Relaxed structures from a DFT study of Si in place of Hf at the 180° domain wall on (010) in polar orthorhombic (Pca21) HfO2

They can include metastable forms and reference structures, such as a clean host or a free molecule. Learned potentials proposed many of the starting structures, and made any amorphous part.

The defect with the wall at one place (Hf71O144Si), relaxed in r2SCAN+rVV10:
216
Lattice="5.0761 5.1789 0 -5.0761 5.1789 0 -0.0003 0.0001 44.8924" pbc="T T T"
Hf 0.098 2.518 1.182
Hf -2.441 5.274 1.183
Hf 2.635 5.274 1.183
Hf 0.098 7.697 1.182
O -0.704 0.73 2.195
O 1.833 1.878 2.195
O -0.704 5.909 2.195
O 1.833 7.057 2.195
O -0.8 3.348 2.789
O -3.337 4.438 2.789
O 1.739 4.438 2.789
O -0.8 8.527 2.789
Hf -2.541 2.75 3.836
Hf 2.535 2.75 3.836
Hf -0.004 5.035 3.835
Hf -0.004 10.214 3.835
O -1.264 1.394 4.808
O -3.801 6.388 4.808
O 1.275 6.388 4.808
O -1.264 6.573 4.808
O 1.278 3.805 5.196
O -1.259 3.977 5.196
O 3.817 3.978 5.196
O 1.278 8.984 5.196
Hf -0.001 2.435 6.159
Hf -2.539 5.345 6.16
Hf 2.537 5.345 6.16
Hf -0.001 7.614 6.159
O 1.824 1.907 7.142
O -0.714 5.872 7.142
O 4.363 5.872 7.142
O 1.824 7.086 7.142
O -0.719 3.277 7.851
O -3.257 4.5 7.852
O 1.82 4.5 7.852
O -0.719 8.456 7.851
Hf -2.555 2.756 8.826
Hf 2.521 2.756 8.826
Hf -0.017 5.02 8.825
Hf -0.017 10.199 8.825
O -1.29 1.381 9.798
O -3.828 6.393 9.798
O 1.248 6.393 9.798
O -1.29 6.56 9.798
O 1.249 3.791 10.185
O -1.288 3.984 10.186
O 3.788 3.983 10.186
O 1.249 8.97 10.185
Hf -0.043 2.442 11.149
Hf -2.582 5.33 11.15
Hf 2.495 5.33 11.15
Hf -0.043 7.621 11.149
O 1.686 1.835 12.204
O -0.852 5.936 12.205
O 4.224 5.935 12.204
O 1.686 7.014 12.204
O -0.766 3.307 12.797
O -3.303 4.463 12.798
O 1.773 4.463 12.797
O -0.766 8.486 12.797
Hf -2.509 2.676 13.802
Hf 2.568 2.675 13.802
Hf 0.028 5.09 13.802
Hf 0.028 10.269 13.802
O -1.327 1.427 15.013
O 1.221 3.65 15.008
O -1.316 4.113 15.01
O 3.76 4.112 15.011
O -3.865 6.335 15.015
O 1.212 6.335 15.014
O -1.327 6.606 15.014
O 1.221 8.829 15.009
Hf -0.129 2.673 16.208
Hf -2.669 5.086 16.208
Hf 2.406 5.086 16.207
Hf -0.13 7.853 16.209
O -1.879 3.297 17.22
O 3.197 3.297 17.223
O 0.658 4.46 17.219
O 0.661 9.637 17.223
O 0.732 1.835 17.823
O -1.806 5.919 17.825
O 3.27 5.921 17.823
O 0.731 7.013 17.824
Hf -0.068 0.143 18.863
Hf -0.067 5.32 18.863
Hf -2.605 7.611 18.864
Hf 2.47 7.611 18.862
O 1.181 3.781 19.83
O -1.358 3.967 19.833
O 3.721 3.972 19.835
O 1.18 8.962 19.838
O 1.175 1.201 20.227
O 1.175 6.386 20.225
O -1.362 6.545 20.226
O 3.713 6.548 20.224
Hf -0.094 2.744 21.188
Hf -2.632 5 21.182
Hf 2.442 5.01 21.187
Hf -0.096 7.922 21.184
O 0.592 4.498 22.148
O -1.937 3.258 22.171
O 3.128 3.256 22.152
O 0.615 9.656 22.186
O 0.602 1.889 22.88
O -1.946 5.846 22.882
O 3.129 5.86 22.885
O 0.585 7.089 22.89
Hf -0.115 5.328 23.848
Hf -2.634 7.579 23.843
Hf -0.105 0.162 23.857
Hf 2.415 7.606 23.869
O 1.144 3.779 24.763
O 3.695 3.937 24.762
O -1.387 3.952 24.811
O 1.139 8.985 24.909
O 1.153 1.209 25.243
O 1.146 6.375 25.201
O -1.378 6.525 25.225
O 3.692 6.534 25.205
Hf 2.406 4.963 26.074
Hf -0.109 2.728 26.182
Hf -2.641 5.03 26.197
Hf -0.136 7.926 26.222
O 3.027 3.199 27.048
O -1.971 3.257 27.081
O 0.595 4.442 27.096
O 0.392 9.725 27.302
O -1.845 5.835 27.846
O 3.138 5.8 27.788
O 0.713 7.097 27.828
O 0.437 1.726 27.948
Si 4.629 5.446 28.488
Hf 0.104 5.37 28.823
Hf 2.599 7.656 28.841
Hf -2.499 7.538 28.85
O -1.054 9.261 29.519
O 1.404 3.866 29.665
O -1.132 3.952 29.703
O -3.621 3.782 29.81
O -1.054 1.274 29.95
O -1.109 6.581 30.11
O 1.42 6.416 30.154
O -3.6 6.55 30.305
Hf -2.458 5.032 31.045
Hf 2.708 5.026 31.033
Hf 0.14 2.764 31.057
Hf 0.149 7.996 31.051
O -1.732 8.461 31.949
O -1.725 3.247 32.01
O 0.837 4.513 32.01
O -4.276 4.538 32.063
O 3.357 5.88 32.727
O 0.799 7.119 32.749
O 0.764 1.969 32.819
O -1.746 5.869 32.76
Hf 0.117 0.204 33.745
Hf 0.112 5.366 33.699
Hf -2.429 7.621 33.701
Hf 2.652 7.623 33.716
O -1.167 9.149 34.644
O -3.694 3.835 34.673
O 1.381 3.841 34.667
O -1.158 3.973 34.661
O -1.17 1.381 35.092
O -3.687 6.436 35.103
O 1.372 6.421 35.075
O -1.163 6.565 35.079
Hf 0.108 2.783 36.022
Hf -2.427 5.03 36.024
Hf 2.638 5.028 36.021
Hf 0.103 7.954 36.02
O -1.742 3.29 37.005
O -4.287 4.523 36.999
O 0.793 4.521 37.004
O -1.744 8.468 36.999
O 0.77 1.933 37.73
O -1.763 5.88 37.727
O 3.308 5.876 37.729
O 0.776 7.108 37.722
Hf 0.072 0.182 38.689
Hf 0.073 5.362 38.694
Hf -2.466 7.626 38.69
Hf 2.612 7.624 38.691
O -3.74 3.82 39.661
O 1.336 3.821 39.663
O -1.201 3.986 39.663
O 3.874 3.985 39.662
O -1.205 1.405 40.055
O -3.742 6.401 40.053
O 1.333 6.401 40.054
O -1.205 6.585 40.053
Hf 0.077 2.76 41.013
Hf -2.462 5.044 41.012
Hf 2.615 5.044 41.013
Hf 0.077 7.94 41.013
O -1.661 3.362 42.073
O -4.199 4.441 42.072
O 0.877 4.441 42.073
O -1.661 8.541 42.073
O 0.766 1.885 42.663
O -1.771 5.918 42.662
O 3.305 5.917 42.663
O 0.766 7.064 42.663
Hf -0.036 0.098 43.665
Hf -0.037 5.277 43.664
Hf -2.573 7.7 43.664
Hf 2.503 7.7 43.665
O -1.242 1.538 44.876
O 1.306 3.758 44.879
O -1.232 4.036 44.877
O 3.844 4.036 44.877
O -3.779 6.257 44.874
O 1.297 6.257 44.874
O -1.242 6.716 44.876
O 1.305 8.937 44.878

The defect with the wall at one place (Hf71O144Si), relaxed in r2SCAN+rVV10:
216
Lattice="5.0761 5.1789 0 -5.0761 5.1789 0 -0.0003 0.0001 44.8924" pbc="T T T"
O -1.268 1.529 0.023
O 1.279 3.751 0.028
O -1.259 4.022 0.029
O 3.817 4.023 0.03
O -3.808 6.245 0.026
O 1.269 6.245 0.025
O -1.269 6.708 0.023
O 1.279 8.93 0.027
Hf 0.082 2.505 1.223
Hf -2.454 5.272 1.222
Hf 2.621 5.272 1.222
Hf 0.082 7.684 1.222
O 1.831 1.882 2.237
O -0.706 5.897 2.234
O 4.367 5.9 2.237
O 1.831 7.061 2.234
O -0.779 3.345 2.838
O -3.318 4.437 2.837
O 1.759 4.438 2.839
O -0.78 8.523 2.838
Hf -2.518 2.747 3.876
Hf 2.558 2.747 3.878
Hf 0.02 5.038 3.878
Hf 0.021 10.214 3.877
O -3.769 6.386 4.849
O 1.31 6.391 4.848
O -1.228 6.576 4.845
O -1.228 1.396 4.853
O 1.314 3.813 5.24
O -1.223 3.972 5.239
O 3.853 3.978 5.241
O 1.315 8.988 5.239
Hf 0.048 2.436 6.199
Hf -2.49 5.348 6.201
Hf 2.584 5.358 6.196
Hf 0.046 7.614 6.202
O -0.663 0.702 7.201
O -0.64 5.86 7.163
O -3.176 7.101 7.166
O 1.889 7.1 7.185
O -0.633 3.269 7.904
O -3.177 4.498 7.9
O 1.899 4.512 7.896
O -0.65 8.469 7.894
Hf -2.463 2.752 8.883
Hf 2.586 2.779 8.857
Hf 0.067 5.03 8.862
Hf 0.057 10.195 8.871
O -3.743 6.421 9.776
O 1.339 6.405 9.825
O -1.192 6.579 9.777
O -1.187 1.372 9.924
O -3.74 3.824 10.22
O 1.33 3.833 10.239
O -1.194 3.983 10.215
O 3.875 3.969 10.257
Hf -2.454 5.395 11.088
Hf 0.088 2.432 11.236
Hf 2.593 5.327 11.212
Hf 0.061 7.63 11.197
O -0.642 5.915 12.11
O 1.924 7.101 12.095
O -3.076 7.159 12.062
O -0.44 0.633 12.317
O -0.76 3.261 12.843
O -3.185 4.559 12.804
O 1.797 4.522 12.861
O -0.482 8.631 12.962
Si -4.677 4.911 13.503
Hf -0.152 4.988 13.837
Hf -2.647 2.702 13.855
Hf 2.449 2.818 13.866
O 1.006 1.097 14.534
O 1.085 6.407 14.718
O -1.452 6.492 14.679
O 3.573 6.577 14.825
O 1.006 9.084 14.965
O 1.06 3.778 15.125
O -1.468 3.942 15.168
O 3.552 3.808 15.318
Hf -2.756 5.332 16.048
Hf -0.198 2.363 16.067
Hf 2.41 5.327 16.06
Hf -0.188 7.594 16.071
O 1.684 1.898 16.963
O -0.885 5.845 17.025
O 1.677 7.112 17.024
O 4.228 5.82 17.078
O -3.405 4.479 17.742
O -0.848 3.24 17.764
O 1.698 4.489 17.774
O -0.812 8.389 17.833
Hf 2.381 2.737 18.715
Hf -0.16 4.993 18.714
Hf 2.376 7.914 18.731
Hf -0.165 10.154 18.76
O 1.119 1.21 19.659
O 1.11 6.386 19.675
O -1.43 6.518 19.681
O 3.646 6.523 19.687
O 1.115 3.794 20.094
O -1.421 3.938 20.09
O 3.639 3.922 20.118
O 1.121 8.977 20.107
Hf -0.151 2.404 21.034
Hf -2.686 5.331 21.036
Hf 2.379 5.329 21.038
Hf -0.156 7.575 21.037
O 1.696 1.891 22.013
O -0.841 5.838 22.018
O 4.239 5.836 22.014
O 1.694 7.068 22.019
O -0.824 3.25 22.736
O -3.356 4.482 22.743
O 1.714 4.478 22.742
O -0.818 8.425 22.745
Hf -2.66 2.734 23.705
Hf 2.418 2.732 23.705
Hf -0.121 4.996 23.709
Hf -0.12 10.176 23.704
O 1.154 1.194 24.676
O 1.153 6.372 24.678
O -1.385 6.537 24.677
O 3.692 6.538 24.675
O 1.157 3.773 25.068
O -1.381 3.957 25.068
O 3.694 3.957 25.068
O 1.157 8.953 25.069
Hf -0.125 2.418 26.027
Hf -2.663 5.314 26.027
Hf 2.414 5.314 26.026
Hf -0.125 7.598 26.027
O 1.614 1.817 27.087
O -0.925 5.917 27.087
O 4.151 5.916 27.086
O 1.614 6.997 27.087
O -0.814 3.294 27.677
O -3.354 4.441 27.677
O 1.723 4.441 27.677
O -0.815 8.473 27.678
Hf -2.552 2.658 28.679
Hf 2.524 2.658 28.679
Hf -0.012 5.081 28.679
Hf -0.012 10.26 28.679
O -1.354 1.421 29.893
O 1.194 3.642 29.89
O -1.346 4.101 29.888
O 3.73 4.101 29.888
O -3.893 6.322 29.891
O 1.184 6.322 29.891
O -1.354 6.6 29.893
O 1.193 8.821 29.891
Hf -0.146 2.661 31.089
Hf -2.683 5.085 31.089
Hf 2.393 5.085 31.089
Hf -0.146 7.84 31.089
O -1.881 3.301 32.102
O 3.195 3.301 32.102
O 0.656 4.449 32.101
O 0.656 9.628 32.101
O 0.752 1.831 32.696
O -1.786 5.921 32.696
O 3.29 5.921 32.696
O 0.752 7.009 32.696
Hf -0.044 0.144 33.742
Hf -0.044 5.323 33.742
Hf -2.583 7.608 33.743
Hf 2.493 7.608 33.743
O 1.215 3.785 34.714
O -1.323 3.97 34.714
O 3.753 3.97 34.714
O 1.216 8.964 34.714
O -1.327 1.374 35.102
O -3.865 6.38 35.102
O 1.211 6.38 35.102
O -1.326 6.553 35.102
Hf -0.047 2.744 36.066
Hf -2.585 5.013 36.066
Hf 2.491 5.013 36.066
Hf -0.047 7.923 36.066
O -1.872 3.272 37.049
O 3.204 3.272 37.049
O 0.666 4.486 37.048
O 0.666 9.664 37.048
O 0.671 1.901 37.758
O -1.868 5.858 37.758
O 3.209 5.858 37.758
O 0.671 7.08 37.758
Hf -0.031 0.159 38.732
Hf -0.031 5.338 38.732
Hf -2.569 7.602 38.733
Hf 2.507 7.601 38.733
O 1.242 3.798 39.705
O -1.297 3.965 39.705
O 3.78 3.965 39.705
O 1.242 8.977 39.705
O -1.298 1.388 40.092
O -3.836 6.374 40.093
O 1.24 6.374 40.092
O -1.298 6.567 40.092
Hf -0.005 2.737 41.056
Hf -2.543 5.027 41.056
Hf 2.534 5.028 41.056
Hf -0.005 7.916 41.056
O -1.733 3.344 42.111
O -4.272 4.422 42.111
O 0.804 4.422 42.112
O -1.733 8.523 42.111
O 0.718 1.872 42.704
O -1.821 5.895 42.704
O 3.256 5.895 42.704
O 0.719 7.051 42.703
Hf -0.076 0.089 43.709
Hf -0.076 5.268 43.709
Hf -2.616 7.682 43.709
Hf 2.461 7.682 43.709

The defect with the wall at one place (Hf71O144Si), relaxed in r2SCAN+rVV10:
216
Lattice="5.0761 5.1789 0 -5.0761 5.1789 0 -0.0003 0.0001 44.8924" pbc="T T T"
O -1.271 4.025 -0.002
O 3.806 4.025 -0.002
O -3.815 6.246 -0.004
O 1.261 6.247 -0.004
Hf 0.062 2.51 1.196
Hf -2.474 5.268 1.196
Hf 2.602 5.268 1.196
Hf 0.062 7.689 1.196
O 1.802 1.877 2.206
O -0.738 5.905 2.207
O 4.339 5.905 2.207
O 1.802 7.055 2.206
O -0.831 3.347 2.8
O -3.37 4.435 2.8
O 1.706 4.435 2.8
O -0.831 8.526 2.8
Hf -2.572 2.749 3.848
Hf 2.504 2.749 3.848
Hf -0.033 5.035 3.849
Hf -0.033 10.214 3.849
O -1.291 1.396 4.817
O -3.829 6.389 4.817
O 1.247 6.389 4.817
O -1.291 6.575 4.817
O 1.25 3.808 5.206
O -1.288 3.978 5.206
O 3.788 3.978 5.206
O 1.25 8.986 5.206
Hf -0.027 2.438 6.171
Hf -2.565 5.349 6.17
Hf 2.511 5.349 6.17
Hf -0.027 7.617 6.171
O 1.801 1.913 7.151
O -0.737 5.876 7.151
O 4.339 5.875 7.151
O 1.801 7.091 7.15
O -0.74 3.284 7.861
O -3.279 4.506 7.861
O 1.798 4.506 7.861
O -0.74 8.462 7.861
Hf -2.576 2.764 8.835
Hf 2.5 2.763 8.836
Hf -0.038 5.027 8.836
Hf -0.038 10.206 8.836
O -1.308 1.39 9.804
O -3.846 6.402 9.806
O 1.23 6.402 9.806
O -1.308 6.569 9.807
O 1.231 3.801 10.194
O -1.308 3.992 10.194
O 3.769 3.991 10.194
O 1.231 8.98 10.195
Hf -0.061 2.452 11.158
Hf -2.598 5.341 11.159
Hf 2.479 5.342 11.157
Hf -0.059 7.631 11.16
O 1.671 1.847 12.213
O -0.866 5.946 12.212
O 4.212 5.944 12.208
O 1.674 7.028 12.21
O -0.779 3.32 12.803
O -3.317 4.475 12.806
O 1.761 4.474 12.803
O -0.777 8.499 12.807
Hf -2.524 2.694 13.813
Hf 2.555 2.692 13.809
Hf 0.02 5.104 13.808
Hf 0.018 10.289 13.811
O -1.331 1.452 15.015
O 1.214 3.667 15.015
O -1.327 4.133 15.014
O 3.751 4.135 15.019
O -3.871 6.35 15.021
O 1.206 6.357 15.01
O -1.333 6.629 15.019
O 1.209 8.852 15.024
Hf -0.137 2.696 16.222
Hf -2.668 5.112 16.218
Hf 2.401 5.117 16.214
Hf -0.141 7.872 16.214
O -1.872 3.333 17.234
O 3.213 3.347 17.24
O 0.659 4.49 17.216
O 0.693 9.639 17.267
O 0.754 1.854 17.819
O -1.788 5.968 17.809
O 3.285 5.972 17.808
O 0.741 7.042 17.821
Hf -0.075 0.176 18.863
Hf -0.062 5.354 18.867
Hf -2.588 7.641 18.869
Hf 2.448 7.655 18.871
O 1.18 3.803 19.811
O -1.372 4.023 19.827
O 3.721 4.022 19.847
O 1.153 8.98 19.948
O 1.18 1.217 20.231
O -1.359 1.419 20.189
O 1.188 6.388 20.214
O -1.339 6.595 20.215
Hf -0.088 2.766 21.154
Hf -2.638 5.034 21.206
Hf 2.468 5.038 21.182
Hf -0.101 7.951 21.272
O 3.118 3.236 22.124
O -1.901 3.285 22.115
O 0.7 4.434 22.174
O 0.596 9.731 22.446
O 3.366 5.801 22.835
O -1.748 5.861 22.777
O 0.783 7.037 22.814
O 0.516 1.83 22.868
Si -0.183 0.326 23.699
Hf 0.027 5.332 23.828
Hf -2.646 7.471 23.752
Hf 2.574 7.592 23.811
O -0.95 9.363 24.669
O 1.395 3.705 24.786
O -1.181 3.985 24.75
O -3.905 6.07 24.883
O 1.492 8.734 24.977
O -1.188 1.394 25.062
O 1.294 6.269 25.149
O -1.324 6.608 25.127
Hf 0.042 2.751 26.117
Hf -2.552 4.982 26.083
Hf 2.682 5.003 26.055
Hf 0.056 7.911 26.09
O -1.756 8.467 27.029
O -1.695 3.286 27.106
O -4.294 4.445 27.133
O 0.817 4.458 27.081
O 0.868 1.83 27.689
O 3.36 5.885 27.742
O -1.733 5.86 27.76
O 0.798 7.063 27.775
Hf 0.074 5.323 28.729
Hf -2.446 7.584 28.731
Hf 0.076 0.154 28.768
Hf 2.603 7.593 28.757
O 1.336 3.781 29.696
O -1.203 3.953 29.714
O 1.338 8.973 29.723
O -1.204 9.127 29.688
O -1.208 1.361 30.114
O -3.741 6.4 30.1
O 1.332 6.38 30.115
O -1.207 6.539 30.117
Hf 0.064 2.755 31.061
Hf -2.473 5.004 31.063
Hf 2.598 4.994 31.058
Hf 0.062 7.921 31.063
O -1.785 3.262 32.041
O -4.331 4.499 32.032
O 0.754 4.494 32.035
O -1.786 8.435 32.033
O 0.749 1.904 32.761
O -1.791 5.849 32.766
O 3.281 5.849 32.76
O 0.746 7.083 32.765
Hf 0.05 0.162 33.729
Hf 0.052 5.34 33.733
Hf -2.486 7.593 33.731
Hf 2.59 7.593 33.731
O 1.315 3.807 34.679
O -1.222 3.949 34.68
O 3.853 3.949 34.678
O 1.316 8.986 34.678
O -1.225 1.359 35.098
O -3.763 6.398 35.098
O 1.313 6.397 35.1
O -1.224 6.538 35.1
Hf 0.044 2.753 36.039
Hf -2.494 5.005 36.039
Hf 2.583 5.004 36.04
Hf 0.045 7.932 36.039
O -1.802 3.265 37.018
O -4.34 4.495 37.017
O 0.737 4.494 37.018
O -1.801 8.444 37.017
O 0.722 1.906 37.74
O -1.817 5.854 37.74
O 3.26 5.855 37.74
O 0.722 7.085 37.74
Hf 0.021 0.16 38.707
Hf 0.021 5.338 38.707
Hf -2.517 7.602 38.707
Hf 2.559 7.602 38.708
O 1.286 3.799 39.676
O -1.253 3.965 39.676
O 3.823 3.965 39.676
O 1.286 8.978 39.676
O -1.254 1.385 40.067
O -3.792 6.379 40.068
O 1.284 6.379 40.067
O -1.254 6.564 40.067
Hf 0.029 2.74 41.028
Hf -2.509 5.025 41.029
Hf 2.567 5.025 41.029
Hf 0.029 7.919 41.028
O -1.707 3.343 42.085
O -4.246 4.423 42.085
O 0.83 4.423 42.085
O -1.707 8.522 42.085
O 0.727 1.868 42.675
O -1.813 5.899 42.676
O 3.264 5.899 42.676
O 0.727 7.047 42.675
Hf -0.074 0.085 43.68
Hf -0.074 5.264 43.68
Hf -2.614 7.686 43.68
Hf 2.462 7.686 43.68
O -1.277 1.528 44.886
O 1.267 3.749 44.888
O -1.277 6.707 44.886
O 1.267 8.928 44.888

The defect with the wall at one place (Hf71O144Si), relaxed in r2SCAN+rVV10:
216
Lattice="5.0761 5.1789 0 -5.0761 5.1789 0 -0.0003 0.0001 44.8924" pbc="T T T"
O -1.287 1.529 0.003
O 1.25 3.752 0.005
O -1.287 6.707 0.004
O 1.25 8.931 0.005
Hf 0.061 2.499 1.204
Hf -2.485 5.26 1.201
Hf 2.591 5.26 1.201
Hf 0.061 7.678 1.204
O 1.798 1.859 2.209
O -0.736 5.882 2.205
O 4.34 5.882 2.205
O 1.798 7.038 2.209
O -0.834 3.328 2.803
O -3.369 4.412 2.802
O 1.707 4.412 2.802
O -0.834 8.506 2.803
Hf -2.569 2.725 3.856
Hf 2.508 2.726 3.856
Hf -0.032 5.011 3.851
Hf -0.032 10.19 3.852
O -1.283 1.368 4.814
O -3.82 6.362 4.814
O 1.256 6.362 4.814
O -1.283 6.547 4.814
O 1.255 3.783 5.207
O -1.282 3.946 5.207
O 3.794 3.946 5.207
O 1.255 8.962 5.207
Hf -0.014 2.403 6.171
Hf -2.553 5.321 6.173
Hf 2.523 5.321 6.173
Hf -0.014 7.582 6.171
O 1.827 1.887 7.14
O -0.708 5.832 7.139
O 4.367 5.832 7.14
O 1.828 7.066 7.14
O -0.718 3.243 7.863
O -3.254 4.472 7.864
O 1.822 4.472 7.864
O -0.718 8.422 7.863
Hf -2.56 2.728 8.84
Hf 2.516 2.728 8.839
Hf -0.023 4.982 8.837
Hf -0.023 10.16 8.837
O -1.288 1.334 9.78
O -3.825 6.371 9.779
O 1.251 6.372 9.779
O -1.288 6.513 9.779
O 1.249 3.782 10.2
O -1.288 3.921 10.201
O 3.788 3.922 10.201
O 1.249 8.961 10.2
Hf -0.02 2.385 11.143
Hf -2.559 5.312 11.146
Hf 2.516 5.313 11.145
Hf -0.021 7.565 11.144
O 1.826 1.875 12.113
O -0.709 5.817 12.11
O 4.363 5.82 12.116
O 1.825 7.054 12.115
O -0.71 3.227 12.841
O -3.243 4.461 12.842
O 1.832 4.462 12.839
O -0.709 8.405 12.842
Hf -2.549 2.712 13.813
Hf 2.523 2.712 13.814
Hf -0.016 4.969 13.808
Hf -0.017 10.15 13.812
O -1.278 1.33 14.776
O -3.823 6.35 14.76
O 1.259 6.351 14.764
O -1.283 6.5 14.761
O 1.252 3.757 15.16
O -1.279 3.92 15.176
O 3.795 3.924 15.173
O 1.255 8.932 15.165
Hf -0.019 2.396 16.135
Hf -2.565 5.289 16.121
Hf 2.508 5.294 16.124
Hf -0.018 7.558 16.123
O 1.774 1.815 17.114
O -0.789 5.841 17.136
O 4.275 5.864 17.163
O 1.757 6.986 17.162
O -0.71 3.213 17.826
O -3.265 4.376 17.779
O 1.797 4.402 17.764
O -0.711 8.403 17.782
Hf 0.065 10.183 18.736
Hf -2.501 2.664 18.819
Hf 2.562 2.67 18.778
Hf 0.052 5.043 18.774
O -3.76 6.275 19.736
O 1.305 6.284 19.862
O -1.249 6.634 19.922
O -1.286 4.126 20.023
O 3.803 4.112 19.982
O -1.287 1.448 20.065
O 1.276 3.675 20.069
O 1.284 8.836 20.151
Hf -0.092 2.646 21.214
Hf -2.676 5.197 21.215
Hf 2.511 5.16 21.229
Hf -0.104 7.74 21.226
O 1.377 1.624 22.167
O -1.593 8.686 22.25
O -1.559 3.538 22.371
O 1.323 6.745 22.429
O 1.057 4.17 22.451
O -1.265 6.185 22.472
O -4.203 4.314 22.595
O 3.943 6.084 22.749
Hf 2.443 2.498 23.609
Hf -0.02 5.237 23.724
Si 5.022 5.174 23.68
Hf 2.561 7.656 23.808
O -4.088 6.099 24.641
O 4.025 4.238 24.68
O 1.349 3.608 24.917
O -1.254 4.124 24.851
O 1.112 6.261 25.025
O 1.418 8.721 25.026
O -1.504 6.699 25.05
O -1.482 1.547 25.282
Hf -2.692 5.097 26.083
Hf 2.533 5.083 26.104
Hf -0.077 7.9 26.107
Hf -0.119 2.816 26.168
O 3.269 3.391 27.069
O -4.426 4.522 27.098
O 0.736 4.527 27.125
O -1.803 3.455 27.197
O 0.825 1.852 27.64
O -1.768 5.983 27.708
O 0.754 7.109 27.75
O 3.255 5.954 27.797
Hf -2.537 7.659 28.735
Hf -0.027 0.201 28.768
Hf -0.025 5.387 28.753
Hf 2.517 7.662 28.785
O 1.24 3.835 29.709
O 3.779 4.013 29.714
O 1.235 9.031 29.723
O -1.294 4.035 29.752
O 1.242 1.275 30.084
O -1.291 1.427 30.137
O 1.233 6.441 30.129
O -1.306 6.612 30.113
Hf -0.022 2.811 31.082
Hf -2.571 5.071 31.081
Hf 2.51 5.056 31.075
Hf -0.03 7.978 31.084
O 3.205 3.313 32.047
O -4.415 4.553 32.042
O -1.874 3.32 32.055
O 0.677 4.548 32.051
O 0.682 1.95 32.767
O -1.857 5.905 32.771
O 3.209 5.9 32.772
O 0.67 7.137 32.779
Hf -0.021 0.21 33.747
Hf -0.017 5.389 33.75
Hf -2.555 7.642 33.748
Hf 2.52 7.642 33.746
O 1.247 3.852 34.689
O -1.289 3.995 34.69
O 3.786 3.994 34.689
O 1.247 9.033 34.686
O -1.289 1.404 35.108
O -3.827 6.442 35.107
O 1.249 6.441 35.111
O -1.29 6.583 35.11
Hf -0.017 2.793 36.055
Hf -2.556 5.047 36.052
Hf 2.521 5.047 36.053
Hf -0.016 7.973 36.055
O -1.863 3.302 37.025
O 3.215 3.302 37.025
O -4.398 4.533 37.025
O 0.679 4.532 37.026
O 0.672 1.942 37.749
O -1.865 5.888 37.749
O 3.212 5.889 37.748
O 0.671 7.121 37.749
Hf -0.023 0.193 38.721
Hf -0.024 5.372 38.721
Hf -2.561 7.633 38.719
Hf 2.515 7.633 38.719
O 1.243 3.829 39.681
O -1.294 3.992 39.681
O 3.783 3.992 39.681
O 1.243 9.008 39.681
O -1.292 1.412 40.074
O -3.829 6.407 40.074
O 1.247 6.407 40.074
O -1.293 6.591 40.075
Hf -0.006 2.764 41.041
Hf -2.545 5.05 41.036
Hf 2.531 5.049 41.036
Hf -0.006 7.942 41.041
O -1.748 3.36 42.084
O -4.283 4.45 42.084
O 0.793 4.45 42.084
O -1.748 8.539 42.084
O 0.701 1.894 42.685
O -1.833 5.915 42.681
O 3.243 5.915 42.681
O 0.701 7.073 42.685
Hf -0.095 0.097 43.689
Hf 2.451 2.515 43.691
Hf -0.095 5.276 43.689
Hf 2.451 7.694 43.691
O -1.29 4.023 44.881
O 3.786 4.023 44.881
O -3.821 6.247 44.886
O 1.255 6.247 44.886
